Relaxed structures from a DFT study of these cases:
- an O vacancy with added S near the interface of amorphous Al2O3 on amorphous InGa3Zn2O8
- an O vacancy near the interface of amorphous Al2O3 on amorphous InGa3Zn2O8

They can include metastable forms and reference structures, such as a clean host or a free molecule. Learned potentials proposed many of the starting structures, and made any amorphous part.

A periodic cell (Al52Ga30In10O157SZn20, charge +3, net moment 1 μB), relaxed in r2SCAN:
270
Lattice="11 0 0 0 11 0 0 0 25.3497" pbc="T T T"
O 7.883 9.381 0.234
Ga 8.356 3.892 0.29
O 0.322 9.923 0.304
In 2.558 3.914 0.424
Zn 7.556 0.327 0.647
Zn 3.633 0.665 0.7
O 5.598 7.23 0.701
Ga 9.621 9.107 0.928
Ga 5.565 5.252 0.965
O 8.992 5.456 1.126
Ga 3.477 7.361 1.05
O 5.836 3.207 1.221
O 3.713 5.476 1.189
In 0.023 6.199 1.236
O 1.555 7.735 1.228
O 9.048 2.795 1.616
O 3.044 2.3 1.663
Zn 10.991 2.896 1.705
O 3.356 10.062 1.722
O 0.438 1.014 1.794
Zn 1.495 9.713 1.914
O 9.033 10.566 2.116
O 6.304 0.363 2.156
O 0.832 4.5 2.331
O 9.893 7.79 2.313
Ga 6.062 2.095 2.626
Zn 8.339 6.384 2.735
O 6.038 5.521 2.803
O 3.978 7.801 2.84
Ga 10.329 0.388 3.143
O 7.304 7.979 3.095
Zn 8.764 3.606 3.291
Ga 2.842 2.022 3.435
Ga 5.673 7.285 3.387
In 7.33 10.005 3.391
Ga 3.913 9.858 3.452
O 0.416 9.839 3.592
Zn 4.77 4.564 3.848
O 4.663 2.551 3.867
O 0.985 6.741 3.922
Ga 10.735 8.093 3.929
O 7.285 2.456 3.968
O 2.928 0.356 4.101
Ga 1.292 4.847 4.084
O 10.002 1.852 4.274
O 8.788 5.21 4.262
Zn 2.803 7.189 4.372
O 5.491 9.772 4.379
O 1.79 2.986 4.557
O 3.172 5.257 4.769
O 8.63 10.677 4.911
O 3.051 8.942 5.083
Zn 1.675 10.363 5.091
Ga 8.299 1.501 5.223
O 5.296 7.236 5.24
Ga 5.479 2.455 5.574
O 5.887 4.277 5.611
O 10.023 8.001 5.59
Zn 10.731 2.886 5.801
O 0.514 4.697 5.817
Ga 4.772 8.911 5.991
In 7.822 4.926 6.1
O 6.664 1.203 6.204
Zn 4.719 5.833 6.332
O 8.782 2.869 6.496
In 2.414 3.865 6.54
Zn 10.699 6.325 6.508
In 8.971 9.479 6.607
O 0.56 10.36 6.595
O 4.031 2.482 6.75
O 4.564 10.492 7.019
O 6.925 9.102 7.093
O 0.929 2.468 7.401
O 9.086 5.835 7.413
O 1.28 7.07 7.389
Ga 6.356 10.832 7.492
O 6.229 5.986 7.645
Ga 0.839 8.792 7.599
Zn 1.511 0.609 7.678
O 3.621 5.139 7.77
O 4.196 8.04 7.807
O 8.589 0.146 8.031
O 10.106 8.915 8.341
In 7.967 2.222 8.418
Ga 4.385 1.909 8.451
Ga 3.825 9.813 8.649
Zn 2.772 6.793 8.656
O 6.073 1.238 8.757
O 7.012 4.115 8.842
In 6.107 7.856 8.775
O 1.995 9.494 8.813
O 3.077 0.74 8.881
Ga 5.238 4.828 8.935
Zn 8.795 5.085 9.128
Ga 0.285 2.706 9.153
O 9.569 3.25 9.481
O 0.146 0.845 9.584
O 5.484 9.763 9.588
O 4.407 3.282 9.691
Ga 9.555 7.935 9.748
Ga 9.498 10.916 9.701
O 1.529 3.911 9.78
O 7.783 7.518 9.874
O 4.912 6.304 10.029
O 9.982 6.244 10.341
Zn 1.779 10.968 10.279
O 8.188 1.052 10.467
Zn 6.275 0.284 10.585
O 2.034 6.869 10.561
Ga 2.949 3.252 10.815
O 9.835 9.449 10.894
In 0.684 5.349 11.159
O 2.91 9.75 11.228
Zn 8.053 6.413 11.43
O 2.317 1.651 11.479
In 9.079 2.627 11.679
O 7.974 4.5 11.823
Ga 4.419 6.212 11.781
Ga 2.186 8.219 11.829
O 5.179 0.99 12.019
O 10.968 3.493 12.047
O 3.364 4.615 12.031
Zn 3.58 0.085 12.451
O 6.147 6.417 12.586
O 10.23 0.959 12.737
Ga 9.892 8.97 12.709
Ga 1.006 1.386 12.806
O 8.481 7.752 12.836
O 3.574 7.46 12.884
O 0.626 8.227 12.943
O 7.837 1.592 13.21
Al 6.997 4.889 13.224
Ga 6.048 1.884 13.332
O 0.608 5.604 13.262
O 5.745 3.686 13.467
O 1.926 10.918 13.492
Ga 6.817 8.1 13.62
Al 0.276 3.991 13.849
Zn 3.841 4.043 13.778
O 6.611 9.908 13.768
O 1.332 2.606 14.082
Ga 9.063 0.571 14.184
Al 0.666 7.003 14.28
O 9.683 9.835 14.323
S 9.086 3.6 14.444
O 7.434 5.741 14.748
Al 3.74 7.486 14.723
O 4.185 5.683 14.992
O 5.498 1.378 15.065
O 5.721 7.607 15.094
O 3.381 9.251 15.093
O 2.102 6.83 15.225
Al 2.031 10.452 15.163
O 10.292 7.215 15.343
Al 6.411 10.82 15.251
O 3.298 3.413 15.541
O 0.868 4.329 15.701
Al 5.808 5.812 15.732
O 8.047 0.356 15.813
Al 8.7 6.499 15.838
Al 1.507 2.485 15.909
Al 2.52 5.153 15.867
Al 9.982 8.95 15.916
O 0.68 9.637 16.036
O 2.378 0.925 16.067
O 8.263 8.254 16.08
Al 4.812 2.68 16.178
O 10.765 1.915 16.4
O 5.87 4.118 16.46
O 5.741 9.809 16.494
Al 9.796 3.398 16.647
Al 4.093 9.303 16.728
Al 6.595 8.244 16.76
O 9.002 5.077 16.886
O 4.19 7.605 17.099
O 8.129 2.769 17.199
O 6.798 6.39 17.161
Al 7.352 4.33 17.426
Al 8.063 1.069 17.478
O 2.645 5.297 17.608
O 4.46 1.928 17.681
O 2.984 10.156 17.668
O 1.754 2.63 17.817
Al 1.212 9.608 17.78
Al 2.815 1.011 17.941
Al 2.962 6.949 18.176
O 10.312 9.081 18.159
O 6.629 0.524 18.32
O 10.433 3.502 18.349
O 1.525 7.949 18.252
Al 0.034 1.751 18.388
O 9.441 0.702 18.507
Al 1.321 4.319 18.45
O 6.929 8.537 18.469
O 1.034 0.203 18.567
O 0.243 5.736 18.596
Al 7.355 6.834 18.942
Al 9.593 5.073 19.003
O 9.104 6.861 19.021
Al 10.88 7.434 18.972
O 7.575 4.826 19.111
Al 5.279 1.549 19.244
Al 6.48 10.057 19.395
Al 9.544 10.174 19.401
O 3.54 0.917 19.677
O 3.559 6.739 19.809
O 4.877 9.302 19.78
O 1.981 4.248 20.144
O 0.58 1.891 20.186
O 6.113 2.885 20.179
O 6.104 6.495 20.173
O 8.037 9.917 20.293
Al 1.068 0.163 20.465
O 5.857 0.436 20.622
Al 6.261 4.683 20.573
Al 4.897 7.745 20.643
O 2.199 9.744 20.614
O 9.879 4.787 20.717
O 0.273 7.49 20.715
Al 3.876 10.472 20.701
O 10.528 10.328 20.821
Al 3.031 5.469 20.901
Al 1.384 2.976 21.259
O 4.496 4.599 21.408
Al 6.735 1.747 21.557
Al 0.154 5.829 21.594
Al 1.804 8.172 21.574
O 6.419 8.48 21.805
O 3.688 8.179 21.919
O 8.405 2.385 21.97
O 1.899 6.262 21.989
Al 7.773 9.656 22.016
Al 8.991 4.228 22.147
O 7.31 4.891 22.064
O 1.113 0.456 22.267
O 2.795 2.46 22.27
O 0.482 3.945 22.4
O 4.016 10.936 22.492
Al 10.751 10.233 22.644
Al 4.254 3.377 22.675
O 7.153 0.141 22.814
O 9.236 9.083 22.813
O 5.738 2.44 22.871
O 9.905 5.973 22.883
Al 2.588 0.837 23.055
O 0.941 8.871 23.072
O 5.104 6.378 23.421
Al 6.686 5.774 23.469
Al 4.287 7.876 23.521
Al 5.482 10.859 23.517
Al 8.8 1.744 23.59
Al 9.369 7.465 23.6
O 10.105 0.57 23.937
O 9.363 3.599 23.962
O 5.556 9.121 23.998
Al 0.137 3.985 24.089
O 7.692 7.113 24.067
O 4.148 3.499 24.437
O 2.201 0.554 24.712
O 3.001 8.057 24.684
Al 5.782 2.599 24.788
Al 1.174 8.424 24.817
O 5.217 0.852 24.937
O 7.603 1.965 24.892
O 6.733 4.608 24.852
O 1.013 5.197 24.991
O 10.393 7.722 25.018
O 0.641 2.632 25.116
Al 6.69 8.204 25.069
Al 0.512 0.78 25.276

A periodic cell (Al52Ga30In10O157SZn20, charge +3, net moment 1 μB), relaxed in r2SCAN:
270
Lattice="11 0 0 0 11 0 0 0 25.3497" pbc="T T T"
O 7.894 9.384 0.225
Ga 8.352 3.901 0.296
O 0.321 9.925 0.306
In 2.551 3.917 0.45
Zn 7.596 0.331 0.662
Zn 3.637 0.667 0.716
O 5.593 7.232 0.684
Ga 9.623 9.099 0.937
Ga 5.563 5.255 0.95
Ga 3.482 7.368 1.038
O 9.002 5.459 1.121
O 5.854 3.202 1.215
O 3.714 5.482 1.188
O 1.56 7.743 1.219
In 0.031 6.205 1.256
O 9.035 2.794 1.614
O 3.043 2.296 1.676
Zn 10.978 2.891 1.723
O 3.351 10.07 1.737
O 0.432 1.011 1.805
Zn 1.491 9.706 1.924
O 6.313 0.341 2.145
O 9.036 10.561 2.126
O 0.847 4.487 2.326
O 9.899 7.787 2.325
Ga 6.067 2.073 2.612
Zn 8.338 6.373 2.74
O 6.047 5.52 2.783
O 3.986 7.806 2.829
O 7.305 7.981 3.067
Ga 10.333 0.375 3.163
Zn 8.748 3.587 3.304
Ga 2.843 1.999 3.448
Ga 5.679 7.281 3.373
In 7.336 10.002 3.414
Ga 3.909 9.855 3.467
O 0.415 9.825 3.608
Zn 4.788 4.54 3.823
O 4.671 2.524 3.851
O 0.993 6.731 3.893
O 7.287 2.411 3.965
Ga 10.733 8.073 3.954
O 2.902 0.336 4.127
Ga 1.31 4.838 4.08
O 10.006 1.85 4.279
O 8.782 5.196 4.26
Zn 2.814 7.173 4.349
O 5.492 9.771 4.388
O 1.793 2.974 4.559
O 3.188 5.245 4.729
O 8.661 10.654 4.931
O 3.054 8.921 5.085
Zn 1.661 10.317 5.126
Ga 8.314 1.481 5.238
O 5.314 7.23 5.225
Ga 5.51 2.43 5.548
O 5.914 4.252 5.577
O 10.048 7.979 5.626
Zn 10.717 2.911 5.81
O 0.54 4.701 5.815
Ga 4.769 8.891 5.995
In 7.837 4.93 6.121
O 6.681 1.173 6.199
Zn 4.753 5.801 6.289
O 8.785 2.855 6.501
In 2.428 3.837 6.528
Zn 10.73 6.307 6.571
O 0.542 10.307 6.641
O 4.048 2.455 6.708
In 9.038 9.486 6.655
O 4.608 10.48 7.021
O 7.006 9.082 7.159
O 0.915 2.462 7.408
O 9.132 5.764 7.435
O 1.307 7.053 7.451
Ga 6.401 10.808 7.502
O 6.27 5.966 7.595
Zn 1.484 0.606 7.671
O 3.649 5.11 7.718
Ga 0.825 8.759 7.7
O 4.245 8.044 7.777
O 8.605 0.178 8.075
Ga 4.403 1.878 8.404
In 7.978 2.257 8.444
O 10.093 8.892 8.439
Zn 2.876 6.788 8.619
Ga 3.852 9.797 8.642
O 3.08 0.725 8.83
O 6.093 1.224 8.752
In 6.148 7.81 8.806
O 7.028 4.131 8.859
Ga 5.252 4.799 8.908
O 2.023 9.476 8.855
Ga 0.278 2.735 9.159
Zn 8.768 5.213 9.228
O 9.566 3.282 9.521
O 0.124 0.866 9.63
O 4.426 3.248 9.641
O 5.513 9.73 9.59
O 1.562 3.917 9.756
Ga 9.464 10.944 9.758
O 4.89 6.287 9.931
O 7.817 7.209 9.876
Ga 9.518 7.905 9.865
Zn 1.808 0.026 10.254
O 10.168 6.27 10.3
Zn 6.265 0.275 10.571
O 8.164 1.087 10.552
O 2.311 6.933 10.614
Ga 2.998 3.268 10.79
O 9.624 9.47 10.955
In 0.848 5.443 11.099
O 2.931 9.832 11.233
O 2.322 1.673 11.442
In 9.115 2.692 11.67
Ga 4.199 6.423 11.664
Zn 7.608 6.4 11.668
O 7.877 4.48 11.916
Ga 2.128 8.358 11.853
O 5.189 0.956 12.019
O 10.996 3.66 12.042
O 3.396 4.661 11.954
O 5.876 7.058 12.293
Zn 3.568 0.113 12.505
O 10.21 1.183 12.796
Ga 1.02 1.437 12.778
O 0.521 8.302 12.85
Ga 9.729 9.041 12.783
O 3.371 7.55 12.988
O 8.361 7.78 13.014
O 1.081 5.697 13.201
Ga 6.042 1.747 13.386
O 7.86 2.192 13.544
O 5.639 3.556 13.511
Ga 6.566 8.289 13.507
O 1.866 10.951 13.503
Al 7.287 4.16 13.561
Al 0.573 4.122 13.746
Zn 3.816 4.091 13.733
O 6.515 10.092 13.782
O 1.587 2.711 13.937
S 9.472 4.517 14.203
Al 0.764 7.098 14.188
O 9.654 10.067 14.307
Ga 9.339 0.989 14.508
O 7.159 5.642 14.617
Al 3.674 7.569 14.785
O 4.082 5.735 14.958
O 10.307 7.354 15.113
O 5.645 7.674 15.082
O 3.34 9.352 15.125
O 5.48 1.36 15.15
Al 1.95 10.481 15.186
Al 8.706 6.514 15.316
Al 6.449 10.857 15.345
O 2.039 6.947 15.358
O 3.282 3.456 15.585
O 10.48 2.037 15.722
O 0.916 4.346 15.656
Al 5.712 5.842 15.653
Al 1.565 2.573 15.788
Al 9.904 9.005 15.752
O 8.069 0.389 15.892
Al 2.522 5.234 15.864
O 8.236 8.197 15.96
O 2.254 0.971 16.069
O 0.578 9.701 16.074
Al 4.782 2.704 16.186
O 5.789 4.15 16.441
Al 9.742 3.507 16.479
O 5.737 9.82 16.545
O 8.948 5.195 16.626
Al 6.593 8.221 16.705
Al 4.064 9.373 16.755
O 8.076 2.876 16.955
O 4.112 7.665 17.073
O 6.659 6.383 17.158
Al 7.319 4.479 17.286
Al 8.026 1.21 17.481
O 2.635 5.33 17.612
O 4.35 1.96 17.694
O 2.896 10.198 17.671
O 1.551 2.641 17.76
Al 1.111 9.629 17.82
Al 2.718 1.03 17.941
O 10.283 3.479 18.21
Al 2.918 7 18.162
O 6.601 0.627 18.316
O 1.463 7.959 18.264
O 10.298 9.128 18.299
Al 1.343 4.371 18.429
O 6.959 8.561 18.422
O 9.419 0.827 18.512
O 0.967 0.268 18.608
Al 10.974 1.841 18.603
O 0.194 5.703 18.604
Al 7.339 6.848 18.875
O 7.606 4.804 19.019
Al 9.546 5.051 19.044
Al 10.828 7.439 18.994
O 9.081 6.835 19.052
Al 5.207 1.595 19.243
Al 6.461 10.091 19.326
Al 9.525 10.265 19.427
O 3.445 0.953 19.695
O 4.862 9.323 19.726
O 3.553 6.767 19.781
O 2.007 4.252 20.118
O 6.102 6.491 20.12
O 6.094 2.902 20.173
O 0.556 1.951 20.285
O 7.998 10.002 20.27
Al 1.082 0.184 20.507
Al 6.251 4.693 20.544
O 5.77 0.456 20.595
Al 4.902 7.764 20.601
O 2.186 9.748 20.61
O 9.9 4.717 20.729
O 0.253 7.476 20.731
Al 3.878 10.496 20.691
Al 3.043 5.499 20.879
O 10.497 10.422 20.857
Al 1.433 3.03 21.3
O 4.492 4.618 21.395
Al 6.7 1.739 21.556
Al 0.159 5.824 21.615
Al 1.797 8.179 21.568
O 6.42 8.46 21.756
O 3.703 8.19 21.895
O 8.38 2.386 21.969
O 7.296 4.909 22.037
O 1.914 6.279 21.975
Al 7.753 9.664 21.986
Al 8.96 4.233 22.153
O 1.133 0.459 22.296
O 2.82 2.475 22.291
O 0.552 4.011 22.431
O 4.008 10.932 22.495
Al 4.263 3.42 22.694
Al 10.74 10.254 22.663
O 7.104 0.14 22.772
O 9.216 9.095 22.794
O 5.735 2.469 22.873
O 9.875 5.979 22.865
Al 2.605 0.85 23.079
O 0.927 8.876 23.067
O 5.091 6.365 23.412
Al 6.68 5.783 23.457
Al 4.286 7.872 23.503
Al 5.466 10.846 23.523
Al 8.808 1.763 23.588
Al 9.36 7.479 23.591
O 10.101 0.579 23.941
O 9.369 3.603 23.946
O 5.558 9.112 23.986
Al 0.141 3.998 24.106
O 7.683 7.122 24.056
O 4.152 3.519 24.456
O 2.203 0.566 24.731
O 3 8.06 24.667
Al 5.783 2.595 24.786
O 6.741 4.614 24.84
Al 1.171 8.427 24.813
O 5.201 0.857 24.927
O 7.604 1.956 24.883
O 1.012 5.209 25.007
O 10.387 7.725 25.012
O 0.632 2.637 25.124
Al 6.692 8.212 25.069
Al 0.513 0.783 25.291

A periodic cell (Al52Ga30In10O157SZn20, charge +4), relaxed in r2SCAN:
270
Lattice="11 0 0 0 11 0 0 0 25.3497" pbc="T T T"
Ga 8.324 3.845 0.243
O 7.901 9.374 0.174
O 0.297 9.853 0.258
In 2.51 3.843 0.436
O 5.502 7.07 0.388
Zn 7.596 0.326 0.694
Zn 3.628 0.629 0.691
Ga 5.532 5.188 0.93
Ga 9.6 9.058 0.91
Ga 3.411 7.249 1.007
O 8.898 5.436 1.078
O 5.879 3.217 1.198
O 3.673 5.388 1.205
O 1.515 7.672 1.206
In 10.958 6.139 1.258
O 8.987 2.802 1.648
O 0.4 0.941 1.747
O 3.038 2.248 1.668
Zn 10.924 2.815 1.709
O 3.286 10.075 1.744
Zn 1.447 9.631 1.891
O 6.265 0.348 2.134
O 8.985 10.528 2.096
O 0.76 4.426 2.318
O 9.822 7.748 2.308
Ga 6.021 2.078 2.601
O 6.011 5.529 2.748
Zn 8.239 6.375 2.692
O 3.956 7.769 2.74
O 7.173 8.011 2.857
Ga 10.298 0.33 3.108
Zn 8.643 3.673 3.284
Ga 2.814 1.968 3.441
Ga 5.617 7.274 3.373
In 7.259 9.988 3.394
Ga 3.85 9.866 3.457
O 0.342 9.764 3.57
O 4.633 2.537 3.839
Zn 4.746 4.574 3.827
O 0.905 6.689 3.859
Ga 10.646 8.02 3.949
O 7.231 2.422 3.968
Ga 1.247 4.8 4.055
O 2.841 0.32 4.167
O 9.999 1.776 4.24
Zn 2.754 7.117 4.233
O 8.683 5.262 4.27
O 5.42 9.76 4.397
O 1.739 2.931 4.538
O 3.1 5.209 4.646
O 8.566 10.633 4.899
O 2.953 8.864 4.992
Zn 1.555 10.242 5.069
Ga 8.318 1.481 5.184
O 5.236 7.22 5.181
Ga 5.521 2.475 5.515
O 5.886 4.293 5.58
O 9.976 7.954 5.637
Zn 10.729 2.858 5.733
O 0.512 4.666 5.809
Ga 4.599 8.821 5.96
O 6.68 1.216 6.22
In 7.796 4.994 6.184
O 8.784 2.878 6.417
In 2.456 3.822 6.449
Zn 4.786 5.843 6.379
Zn 10.687 6.255 6.575
In 9.016 9.503 6.63
O 4.068 2.409 6.696
O 0.519 10.248 6.658
O 4.474 10.419 6.984
O 7.004 9.128 7.218
O 0.967 2.343 7.292
Ga 6.253 10.79 7.352
Zn 1.683 0.531 7.485
O 9.119 5.762 7.52
O 1.213 7.04 7.476
O 3.611 5.051 7.705
O 6.29 6.02 7.664
O 4.146 7.999 7.743
Ga 0.745 8.73 7.764
O 8.818 0.227 7.923
In 7.936 2.137 8.295
Ga 4.429 1.871 8.409
Zn 2.796 6.659 8.59
O 9.995 8.891 8.584
Ga 3.795 9.715 8.65
O 3.068 0.74 8.83
O 6.063 1.066 8.751
In 6.119 7.805 8.766
O 7.051 3.906 8.949
Ga 5.39 4.786 8.864
O 1.964 9.486 8.866
Ga 0.266 2.591 8.972
Zn 8.718 4.983 9.222
O 9.573 3.103 9.408
O 4.427 3.259 9.626
Ga 9.548 10.675 9.58
O 5.343 9.601 9.683
O 0.067 0.859 9.778
O 1.395 3.823 9.757
O 4.802 6.241 9.912
Ga 9.484 7.831 10.073
Zn 1.772 0.034 10.22
O 7.652 7.654 10.229
O 9.891 6.092 10.412
O 8.176 0.666 10.501
O 1.947 6.794 10.503
Zn 6.229 0.119 10.59
Ga 2.922 3.238 10.64
O 9.901 9.405 11.068
In 0.63 5.254 11.173
In 9.344 2.154 11.349
O 2.798 9.822 11.257
O 2.457 1.66 11.48
Ga 4.219 6.025 11.617
Ga 2.16 8.209 11.654
O 8.17 3.849 11.911
Zn 7.289 6.951 11.928
O 3.074 4.562 11.955
O 5.312 0.694 12.239
O 10.993 3.217 12.203
Zn 3.561 0.038 12.489
O 5.872 5.823 12.458
O 3.595 7.466 12.626
O 10.361 0.741 12.701
Ga 1.077 1.549 12.731
Ga 10.486 9.806 12.791
O 0.718 8.355 12.909
O 0.259 5.547 13.273
S 8.163 3.732 13.47
O 1.85 0.043 13.56
O 7.931 2.073 13.63
O 5.306 3.308 13.626
Zn 3.438 3.463 13.575
O 8.048 7.663 13.558
Ga 6.012 1.492 13.733
Al 0.197 3.867 13.915
Al 5.934 4.925 13.945
O 1.684 2.782 14.002
Al 0.589 7.052 14.141
Al 3.752 7.561 14.381
Ga 7.011 8.956 14.393
O 9.683 10.103 14.449
O 6.741 10.731 14.464
Ga 9.3 0.968 14.635
O 4.329 5.778 14.838
O 2.126 6.82 14.958
O 3.371 9.29 14.951
O 10.396 2.489 15.133
O 6.969 5.764 15.144
O 5.505 8.011 15.054
Al 8.586 6.788 15.195
O 10.28 7.495 15.19
Al 2.081 10.515 15.222
O 5.498 1.631 15.553
O 3.237 3.604 15.721
O 0.758 4.392 15.681
Al 2.554 5.298 15.794
Al 1.671 2.667 15.891
O 8.202 8.521 16.008
Al 10.041 9.11 15.975
O 2.296 1.031 16.134
O 0.73 9.725 16.064
O 8.419 0.62 16.238
Al 5.452 6.345 16.192
Al 6.599 0.423 16.28
Al 9.851 3.823 16.346
O 9.092 5.441 16.321
Al 4.756 2.993 16.478
O 8.083 3.183 16.462
Al 4.278 9.17 16.502
O 5.602 4.513 16.814
Al 7.4 4.765 16.933
O 5.866 9.879 16.895
O 4.215 7.474 17.077
Al 6.974 8.56 17.264
O 6.749 6.797 17.378
O 3.049 10.023 17.436
Al 8.372 1.813 17.643
O 2.693 5.413 17.569
O 1.369 2.782 17.736
Al 1.248 9.552 17.788
O 4.194 2.101 17.874
Al 2.888 0.796 17.961
O 6.702 1.238 17.971
O 9.881 3.203 18.094
O 10.318 9.091 18.096
O 1.514 7.847 18.195
Al 3.054 7.005 18.314
O 1.144 0.235 18.525
Al 1.553 4.41 18.468
O 0.17 5.466 18.481
O 9.546 0.813 18.604
Al 0.043 1.822 18.625
O 7.728 4.837 18.749
Al 10.912 7.277 18.929
O 7.427 8.664 18.895
Al 9.535 4.91 19.059
Al 7.485 6.739 19.063
O 9.221 6.752 19.149
Al 5.319 1.552 19.203
Al 9.534 10.206 19.402
O 3.595 0.635 19.674
O 4.92 9.094 19.789
O 3.608 6.717 19.94
Al 6.562 9.766 20.042
O 6.127 2.91 20.178
O 2.068 4.244 20.168
O 6.172 6.37 20.181
O 0.663 1.874 20.27
Al 1.175 0.076 20.428
O 2.14 9.548 20.431
O 6.021 0.458 20.474
O 8.214 10.323 20.532
Al 6.163 4.632 20.641
O 0.4 7.267 20.639
O 9.938 4.563 20.726
Al 3.814 10.135 20.728
O 10.659 10.219 20.742
Al 3.083 5.463 21.015
Al 5.122 7.643 20.984
Al 1.464 2.974 21.313
Al 6.779 1.752 21.49
O 4.493 4.519 21.48
Al 0.211 5.716 21.641
Al 1.825 8.075 21.559
O 6.545 8.754 21.593
O 3.672 8.408 21.941
O 8.415 2.354 21.952
O 7.305 4.848 22.04
O 1.968 6.236 22.106
Al 7.904 9.692 22.146
O 1.244 0.3 22.21
Al 8.963 4.167 22.174
O 2.83 2.372 22.269
O 0.611 3.969 22.446
O 4.122 10.923 22.433
Al 10.829 10.157 22.583
Al 4.268 3.268 22.697
O 5.766 2.37 22.845
O 9.871 5.931 22.805
O 5.227 6.677 22.809
O 9.345 9.026 22.832
O 7.259 0.175 22.952
Al 2.67 0.742 23.04
O 0.958 8.772 23.035
Al 6.646 5.818 23.384
Al 8.699 1.551 23.529
Al 4.299 8.003 23.541
Al 9.372 7.402 23.587
Al 5.528 10.874 23.55
O 10.143 0.524 23.842
O 9.366 3.585 23.94
O 7.664 7.133 24.001
Al 0.124 3.921 24.111
O 5.504 9.195 24.146
O 4.147 3.503 24.429
O 2.966 7.934 24.649
O 2.209 0.484 24.681
O 6.648 4.597 24.731
Al 5.799 2.61 24.773
Al 1.141 8.327 24.789
O 5.188 0.898 24.929
O 7.62 1.967 24.903
O 0.97 5.148 25.016
O 10.377 7.633 25.012
O 0.645 2.565 25.108
Al 6.681 8.21 25.062
Al 0.512 0.713 25.233
